Relaxed crystal structures

InTa6C3Se6 (P-31m), relaxed in r2SCAN:
{"group": "P-31m", "cell": {"a": 5.822, "c": 10.839}, "sites": [["C", "1a", 0, 0, 0], ["C", "2c", "1/3", "2/3", 0], ["Ta", "6k", 0.3314, 0, 0.104], ["Se", "6k", 0.6649, 0, 0.2669], ["In", "1b", 0, 0, 0.5]]}

InTa6C3Se6 (P31m), relaxed in r2SCAN:
{"group": "P31m", "cell": {"a": 5.684, "c": 11.236}, "sites": [["In", "1a", 0, 0, 0.5], ["Ta", "1a", 0, 0, 0.1183], ["Ta", "2b", "1/3", "2/3", 0.1167], ["Ta", "3c", 0.6682, 0, 0.9007], ["C", "3c", 0.3338, 0, 0.0092], ["Se", "3c", 0.3355, 0, 0.2767], ["Se", "3c", 0.3349, 0, 0.7415]]}

CsTa6C3Se6 (P-31m), relaxed in r2SCAN:
{"group": "P-31m", "cell": {"a": 5.828, "c": 11.873}, "sites": [["C", "1a", 0, 0, 0], ["C", "2c", "1/3", "2/3", 0], ["Ta", "6k", 0.3334, 0, 0.0947], ["Se", "6k", 0.6649, 0, 0.2431], ["Cs", "1b", 0, 0, 0.5]]}

KTa8C4Se8 (P-3m1), relaxed in r2SCAN:
{"group": "P-3m1", "cell": {"a": 6.707, "c": 11.24}, "sites": [["C", "1a", 0, 0, 0], ["C", "3e", 0.5, 0, 0], ["Ta", "6i", 0.1674, 0.8326, 0.1005], ["Ta", "2d", "1/3", "2/3", 0.8992], ["Se", "6i", 0.8328, 0.1672, 0.2575], ["Se", "2d", "1/3", "2/3", 0.2584], ["K", "1b", 0, 0, 0.5]]}

KSc8Ta4C8Cl8 (R-3m), relaxed in r2SCAN:
{"group": "R-3m", "cell": {"a": 6.608, "c": 40.25}, "sites": [["Ta", "3a", 0, 0, 0], ["Ta", "9e", 0.5, 0, 0], ["C", "18h", 0.8333, 0.1667, 0.0314], ["C", "6c", 0, 0, 0.3648], ["Sc", "18h", 0.1663, 0.8337, 0.0613], ["Sc", "6c", 0, 0, 0.2722], ["Cl", "6c", 0, 0, 0.105], ["Cl", "18h", 0.5008, 0.4992, 0.1052], ["K", "3b", 0, 0, 0.5]]}

KSc8Ta8C12Br8 (P-3m1), relaxed in r2SCAN:
{"group": "P-3m1", "cell": {"a": 6.646, "c": 16.451}, "sites": [["C", "1a", 0, 0, 0], ["C", "3e", 0.5, 0, 0], ["Ta", "6i", 0.1667, 0.8333, 0.072], ["Ta", "2d", "1/3", "2/3", 0.9282], ["C", "6i", 0.8334, 0.1666, 0.1516], ["C", "2d", "1/3", "2/3", 0.1519], ["Sc", "2c", 0, 0, 0.222], ["Sc", "6i", 0.5005, 0.4995, 0.222], ["Br", "6i", 0.1676, 0.8324, 0.3401], ["Br", "2d", "1/3", "2/3", 0.6601], ["K", "1b", 0, 0, 0.5]]}

KHf2Ta6C4Se8 (P-3m1), relaxed in r2SCAN:
{"group": "P-3m1", "cell": {"a": 6.756, "c": 11.371}, "sites": [["C", "1a", 0, 0, 0], ["C", "3e", 0.5, 0, 0], ["Ta", "6i", 0.1661, 0.8339, 0.0996], ["Hf", "2d", "1/3", "2/3", 0.8902], ["Se", "6i", 0.8373, 0.1627, 0.2584], ["Se", "2d", "1/3", "2/3", 0.2527], ["K", "1b", 0, 0, 0.5]]}

RbTa8C4Se8 (P-3m1), relaxed in r2SCAN:
{"group": "P-3m1", "cell": {"a": 6.707, "c": 11.598}, "sites": [["C", "1a", 0, 0, 0], ["C", "3e", 0.5, 0, 0], ["Ta", "6i", 0.1672, 0.8328, 0.0975], ["Ta", "2d", "1/3", "2/3", 0.9026], ["Se", "6i", 0.8328, 0.1672, 0.2495], ["Se", "2d", "1/3", "2/3", 0.2505], ["Rb", "1b", 0, 0, 0.5]]}

RbTa8C4O2Se6 (P-3m1), relaxed in r2SCAN:
{"group": "P-3m1", "cell": {"a": 6.572, "c": 11.746}, "sites": [["C", "1a", 0, 0, 0], ["C", "3e", 0.5, 0, 0], ["Ta", "6i", 0.1669, 0.8331, 0.0987], ["Ta", "2d", "1/3", "2/3", 0.8983], ["Se", "6i", 0.8332, 0.1668, 0.2523], ["O", "2d", "1/3", "2/3", 0.1805], ["Rb", "1b", 0, 0, 0.5]]}

RbTa8C4Se8 (R3m), relaxed in r2SCAN:
{"group": "R3m", "cell": {"a": 6.707, "c": 34.749}, "sites": [["C", "3a", 0, 0, 0], ["C", "9b", 0.5002, 0.4998, 0.0001], ["Ta", "9b", 0.1681, 0.8319, 0.0325], ["Ta", "9b", 0.8317, 0.1683, 0.9676], ["Ta", "3a", 0, 0, 0.6995], ["Ta", "3a", 0, 0, 0.3007], ["Se", "9b", 0.8329, 0.1671, 0.0833], ["Se", "9b", 0.1659, 0.8341, 0.9169], ["Se", "3a", 0, 0, 0.4171], ["Se", "3a", 0, 0, 0.5829], ["Rb", "3a", 0, 0, 0.167]]}

RbTa8C4Se8 (P3m1), relaxed in r2SCAN:
{"group": "P3m1", "cell": {"a": 6.653, "c": 11.699}, "sites": [["C", "1a", 0, 0, 0], ["C", "3d", 0.5001, 0.4999, 0.0003], ["Ta", "3d", 0.1663, 0.8337, 0.1044], ["Ta", "1c", "2/3", "1/3", 0.1044], ["Ta", "3d", 0.8328, 0.1672, 0.9051], ["Ta", "1b", "1/3", "2/3", 0.9055], ["Se", "1a", 0, 0, 0.2566], ["Se", "3d", 0.5006, 0.4994, 0.2558], ["Se", "3d", 0.1662, 0.8338, 0.7553], ["Se", "1c", "2/3", "1/3", 0.7544], ["Rb", "1b", "1/3", "2/3", 0.5042]]}
